Relaxed structures: P6/mmm NdGa2(10-12) on F-43m InAs(100)

2 cells of NdGa2(10-12) on 4 of InAs(100), with [10-1-1] along [01-1]; the film is strained by +1.7% and +1.4% in the plane and −1.1% along its normal. The learned potential PET-MAD placed the film on the substrate, for up to three pairs of terminations. DFT then relaxed up to 6 Å on each side of the interface, with the rest of the substrate held and the rest of the film rigid, and the same atoms of each slab alone.

The interface (32 As, 28 Ga, 32 In and 14 Nd atoms), relaxed in r2SCAN+rVV10:
106
Lattice="0 8.6093 0 -8.6093 0 0 0 0 50.4" pbc="T T F"
As -2.156 0.004 6.78
As -6.461 4.309 6.78
In -2.152 1.643 8.71
In -6.458 2.656 8.696
In -6.457 5.948 8.71
In -2.154 6.961 8.696
As -4.31 2.157 10.149
As -0.005 6.462 10.149
As -8.605 2.158 10.15
As -4.301 6.463 10.15
In -8.585 0.006 11.698
In -4.329 0.006 11.697
In -4.281 4.311 11.698
In -0.025 4.31 11.697
As -6.457 0 13.21
As -2.152 0 13.21
As -6.457 4.305 13.21
As -2.152 4.305 13.21
In -6.457 2.152 14.732
In -2.152 2.152 14.732
In -6.457 6.457 14.732
In -2.152 6.457 14.732
As -4.305 2.152 16.254
As 0 2.152 16.254
As -4.305 6.457 16.254
As 0 6.457 16.254
In -4.305 0 17.776
In 0 0 17.776
In -4.305 4.305 17.776
In 0 4.305 17.776
As -6.457 0 19.298
As -2.152 0 19.298
As -6.457 4.305 19.298
As -2.152 4.305 19.298
In -6.457 2.152 20.819
In -2.152 2.152 20.819
In -6.457 6.457 20.819
In -2.152 6.457 20.819
As -4.305 2.152 22.341
As 0 2.152 22.341
As -4.305 6.457 22.341
As 0 6.457 22.341
In -4.305 0 23.863
In 0 0 23.863
In -4.305 4.305 23.863
In 0 4.305 23.863
As -6.457 0 25.385
As -2.152 0 25.385
As -6.457 4.305 25.385
As -2.152 4.305 25.385
In -6.401 6.497 26.84
In -2.187 6.423 26.874
In -6.442 2.109 26.967
In -2.153 2.168 27.019
As -8.601 6.758 28.189
As -4.336 6.356 28.417
As -4.334 1.916 28.645
As -8.54 2.154 28.587
In -8.075 4.64 29.603
In -4.753 4.267 29.986
In -0.786 8.485 30.063
In -4.181 8.168 30.326
As -1.95 4.715 30.571
As -6.958 7.832 31.267
Nd -6.941 2.167 31.518
Nd -2.715 2.124 31.596
Ga -7.059 5.538 32.144
Ga -2.802 6.085 32.399
Ga -4.846 4.549 32.855
Ga -0.705 4.581 32.879
Nd -4.95 7.784 33.495
Nd -0.485 7.77 33.453
Ga -0.548 2.271 33.819
Ga -4.889 2.311 33.926
Ga -2.71 1.337 34.683
Ga -7.043 1.386 34.774
Nd -7.051 4.556 35.178
Nd -2.779 4.516 35.268
Ga -7.056 7.747 35.847
Ga -2.74 7.8 35.911
Ga -4.893 6.72 36.514
Ga -0.596 6.726 36.537
Nd -4.895 1.331 37.082
Nd -0.591 1.331 37.082
Ga -4.895 4.565 37.694
Ga -0.591 4.565 37.694
Ga -7.048 3.5 38.303
Ga -2.743 3.5 38.303
Nd -7.043 6.8 38.968
Nd -2.739 6.8 38.968
Ga -7.051 1.358 39.63
Ga -2.747 1.358 39.63
Ga -4.898 0.398 40.49
Ga -0.593 0.398 40.49
Nd -4.893 3.602 40.76
Nd -0.589 3.602 40.76
Ga -4.899 6.668 41.381
Ga -0.594 6.668 41.381
Ga -7.051 5.555 41.985
Ga -2.746 5.555 41.985
Nd -7.05 0.138 42.81
Nd -2.746 0.138 42.81
Ga -7.053 3.224 42.967
Ga -2.748 3.224 42.967
Ga -4.901 2.054 43.499
Ga -0.596 2.054 43.499

The strained slab of P6/mmm NdGa2(10-12) alone (28 Ga and 14 Nd atoms), relaxed in r2SCAN+rVV10:
42
Lattice="0 8.6093 0 -8.6093 0 0 0 0 25.6" pbc="T T F"
Nd -7.043 2.59 6.993
Nd -2.739 2.589 6.993
Ga -7.043 5.933 7.568
Ga -2.738 5.933 7.569
Ga -4.89 4.623 7.737
Ga -0.586 4.623 7.737
Nd -4.89 7.818 8.606
Nd -0.586 7.818 8.606
Ga -4.891 2.45 9.15
Ga -0.586 2.45 9.151
Ga -7.043 1.358 9.823
Ga -2.739 1.357 9.821
Nd -7.042 4.572 10.486
Nd -2.737 4.572 10.486
Ga -7.043 7.768 10.986
Ga -2.739 7.768 10.987
Ga -4.891 6.777 11.717
Ga -0.586 6.777 11.718
Nd -4.891 1.375 12.276
Nd -0.587 1.375 12.276
Ga -4.891 4.61 12.888
Ga -0.586 4.61 12.888
Ga -7.043 3.544 13.497
Ga -2.739 3.544 13.497
Nd -7.039 6.844 14.162
Nd -2.735 6.844 14.162
Ga -7.047 1.402 14.824
Ga -2.743 1.402 14.824
Ga -4.894 0.443 15.684
Ga -0.589 0.443 15.684
Nd -4.889 3.646 15.954
Nd -0.584 3.646 15.954
Ga -4.894 6.712 16.575
Ga -0.59 6.712 16.575
Ga -7.047 5.599 17.179
Ga -2.742 5.599 17.179
Nd -7.046 0.183 18.003
Nd -2.742 0.183 18.003
Ga -7.049 3.269 18.161
Ga -2.744 3.269 18.161
Ga -4.896 2.098 18.692
Ga -0.592 2.098 18.692

The interface (32 As, 28 Ga, 32 In and 14 Nd atoms), relaxed in r2SCAN+rVV10:
106
Lattice="0 8.6093 0 -8.6093 0 0 0 0 50.4" pbc="T T F"
In -4.298 4.301 7.64
In -8.603 8.605 7.64
As -6.111 0.003 7.765
As -2.489 0.003 7.765
As -6.793 4.307 7.765
As -1.806 4.308 7.765
In -6.456 2.156 9.366
In -2.152 2.154 9.365
In -6.457 6.458 9.365
In -2.151 6.461 9.366
As 0 2.145 10.901
As -4.304 2.159 10.902
As -4.305 6.45 10.901
As 0 6.464 10.902
In -4.305 0 12.411
In 0 0 12.411
In -4.305 4.305 12.411
In 0 4.305 12.411
As -6.457 0 13.933
As -2.152 0 13.933
As -6.457 4.305 13.933
As -2.152 4.305 13.933
In -6.457 2.152 15.455
In -2.152 2.152 15.455
In -6.457 6.457 15.455
In -2.152 6.457 15.455
As -4.305 2.152 16.977
As 0 2.152 16.977
As -4.305 6.457 16.977
As 0 6.457 16.977
In -4.305 0 18.498
In 0 0 18.498
In -4.305 4.305 18.498
In 0 4.305 18.498
As -6.457 0 20.02
As -2.152 0 20.02
As -6.457 4.305 20.02
As -2.152 4.305 20.02
In -6.457 2.152 21.542
In -2.152 2.152 21.542
In -6.457 6.457 21.542
In -2.152 6.457 21.542
As -4.305 2.152 23.064
As 0 2.152 23.064
As -4.305 6.457 23.064
As 0 6.457 23.064
In -4.305 0 24.586
In 0 0 24.586
In -4.305 4.305 24.586
In 0 4.305 24.586
As -6.455 0.015 26.118
As -2.113 0.014 26.111
As -6.493 4.377 26.096
As -2.148 4.25 26.161
In -6.55 2.198 27.641
In -2.034 6.457 27.623
In -2.164 2.108 27.757
In -6.38 6.526 27.759
As -4.899 4.358 29.09
As -4.048 7.126 29.338
In -4.431 1.527 29.412
As -0.003 2.066 29.41
As -8.559 6.703 29.38
In -7.581 4.368 30.171
Nd -2.263 4.368 30.613
Nd -1.867 0.063 30.768
Ga -5.665 0.069 31.557
Ga -5.341 4.314 31.618
Ga -4.296 6.598 31.984
Ga -4.255 2.095 32.125
Nd -7.514 2.182 32.557
Nd -7.512 6.534 32.55
Ga -2.059 2.201 33.185
Ga -2.097 6.508 33.155
Ga -0.961 4.359 33.631
Ga -0.958 0.043 33.752
Nd -4.163 0.038 34.432
Nd -4.187 4.351 34.403
Ga -7.419 0.045 34.982
Ga -7.438 4.355 34.952
Ga -6.377 6.499 35.602
Ga -6.417 2.206 35.668
Nd -1.004 2.197 36.202
Nd -1.004 6.501 36.202
Ga -4.238 2.196 36.813
Ga -4.238 6.501 36.813
Ga -3.173 0.044 37.423
Ga -3.173 4.349 37.423
Nd -6.473 0.04 38.088
Nd -6.473 4.345 38.088
Ga -1.031 0.048 38.75
Ga -1.031 4.353 38.75
Ga -0.071 2.199 39.61
Ga -0.071 6.504 39.61
Nd -3.275 2.195 39.88
Nd -3.275 6.499 39.88
Ga -6.34 2.2 40.5
Ga -6.34 6.504 40.5
Ga -5.228 0.047 41.104
Ga -5.228 4.352 41.104
Nd -8.421 0.047 41.929
Nd -8.421 4.352 41.929
Ga -2.897 0.05 42.087
Ga -2.897 4.354 42.087
Ga -1.727 2.202 42.618
Ga -1.727 6.506 42.618

The interface (32 As, 28 Ga, 32 In and 14 Nd atoms), relaxed in r2SCAN+rVV10:
106
Lattice="0 8.6093 0 -8.6093 0 0 0 0 51.2" pbc="T T F"
As -2.156 0.004 6.842
As -6.461 4.309 6.842
In -2.152 1.643 8.772
In -6.458 2.656 8.758
In -6.457 5.948 8.772
In -2.154 6.961 8.758
As -8.605 2.158 10.212
As -4.31 2.157 10.211
As -4.301 6.463 10.212
As -0.005 6.462 10.211
In -8.585 0.006 11.76
In -4.329 0.006 11.759
In -4.281 4.311 11.76
In -0.025 4.31 11.759
As -6.457 0 13.272
As -2.152 0 13.272
As -6.457 4.305 13.272
As -2.152 4.305 13.272
In -6.457 2.152 14.794
In -2.152 2.152 14.794
In -6.457 6.457 14.794
In -2.152 6.457 14.794
As -4.305 2.152 16.315
As 0 2.152 16.315
As -4.305 6.457 16.315
As 0 6.457 16.315
In -4.305 0 17.837
In 0 0 17.837
In -4.305 4.305 17.837
In 0 4.305 17.837
As -6.457 0 19.359
As -2.152 0 19.359
As -6.457 4.305 19.359
As -2.152 4.305 19.359
In -6.457 2.152 20.881
In -2.152 2.152 20.881
In -6.457 6.457 20.881
In -2.152 6.457 20.881
As -4.305 2.152 22.403
As 0 2.152 22.403
As -4.305 6.457 22.403
As 0 6.457 22.403
In -4.305 0 23.925
In 0 0 23.925
In -4.305 4.305 23.925
In 0 4.305 23.925
As -6.457 0 25.447
As -2.152 0 25.447
As -6.457 4.305 25.447
As -2.152 4.305 25.447
In -6.46 2.135 26.953
In -2.155 2.161 26.988
In -2.154 6.449 26.966
In -6.459 6.472 27.007
As -8.585 2.133 28.476
As -4.335 2.133 28.476
As -4.277 6.463 28.544
As -0.031 6.465 28.545
In -8.517 4.275 30.034
In -4.408 4.275 30.034
In -4.002 0.021 30.056
In -0.313 0.022 30.057
As -2.158 3.789 31.416
Ga -6.463 4.386 31.743
Ga -2.158 1.31 31.934
As -6.463 1.544 32.145
Ga -8.569 0.203 32.72
Ga -4.359 0.202 32.718
Nd -4.246 3.365 33.424
Nd -0.071 3.365 33.424
Ga -8.599 6.747 34.102
Ga -4.329 6.747 34.102
Ga -6.464 5.511 34.304
Ga -2.16 5.687 34.67
Nd -6.463 0.205 35.11
Nd -2.159 0.23 35.081
Ga -2.16 3.452 35.816
Ga -6.464 3.504 35.876
Ga -8.604 2.309 36.347
Ga -4.324 2.309 36.346
Nd -8.605 5.54 37.013
Nd -4.325 5.539 37.013
Ga -4.311 0.185 37.579
Ga -0.006 0.185 37.579
Ga -6.463 7.729 38.189
Ga -2.158 7.729 38.189
Nd -6.463 2.354 38.8
Nd -2.158 2.354 38.8
Ga -6.47 5.607 39.494
Ga -2.166 5.607 39.494
Ga -4.318 4.562 40.145
Ga -0.014 4.562 40.145
Nd -4.31 7.779 40.641
Nd -0.005 7.779 40.641
Ga -4.318 2.402 41.363
Ga -0.014 2.402 41.363
Ga -6.471 1.307 42.018
Ga -2.166 1.307 42.018
Nd -6.469 4.544 42.614
Nd -2.164 4.544 42.614
Ga -6.471 7.755 43.416
Ga -2.167 7.755 43.416
Ga -4.317 6.457 43.613
Ga -0.013 6.457 43.613
Nd -4.324 1.182 44.201
Nd -0.019 1.182 44.201

The strained slab of P6/mmm NdGa2(10-12) alone (28 Ga and 14 Nd atoms), relaxed in r2SCAN+rVV10:
42
Lattice="0 8.6093 0 -8.6093 0 0 0 0 25.6" pbc="T T F"
Ga -6.467 1.745 6.945
Ga -2.163 1.745 6.945
Ga -4.315 0.542 7.548
Ga -0.01 0.542 7.548
Nd -4.314 3.576 7.787
Nd -0.011 3.576 7.787
Ga -4.315 6.773 8.463
Ga -0.01 6.773 8.463
Ga -6.468 5.681 9.078
Ga -2.163 5.681 9.077
Nd -6.467 0.148 9.694
Nd -2.163 0.149 9.694
Ga -6.468 3.436 10.147
Ga -2.163 3.437 10.147
Ga -4.315 2.408 10.882
Ga -0.011 2.408 10.882
Nd -4.316 5.561 11.507
Nd -0.012 5.56 11.507
Ga -4.314 0.227 12.075
Ga -0.01 0.227 12.075
Ga -6.467 7.771 12.684
Ga -2.162 7.771 12.684
Nd -6.467 2.396 13.295
Nd -2.162 2.396 13.295
Ga -6.474 5.65 13.989
Ga -2.169 5.65 13.989
Ga -4.322 4.605 14.641
Ga -0.017 4.605 14.641
Nd -4.314 7.821 15.137
Nd -0.009 7.821 15.137
Ga -4.322 2.444 15.858
Ga -0.017 2.444 15.858
Ga -6.475 1.349 16.513
Ga -2.17 1.349 16.513
Nd -6.473 4.587 17.109
Nd -2.168 4.587 17.109
Ga -6.475 7.797 17.911
Ga -2.17 7.797 17.911
Ga -4.321 6.499 18.108
Ga -0.017 6.499 18.108
Nd -4.327 1.225 18.696
Nd -0.023 1.225 18.696
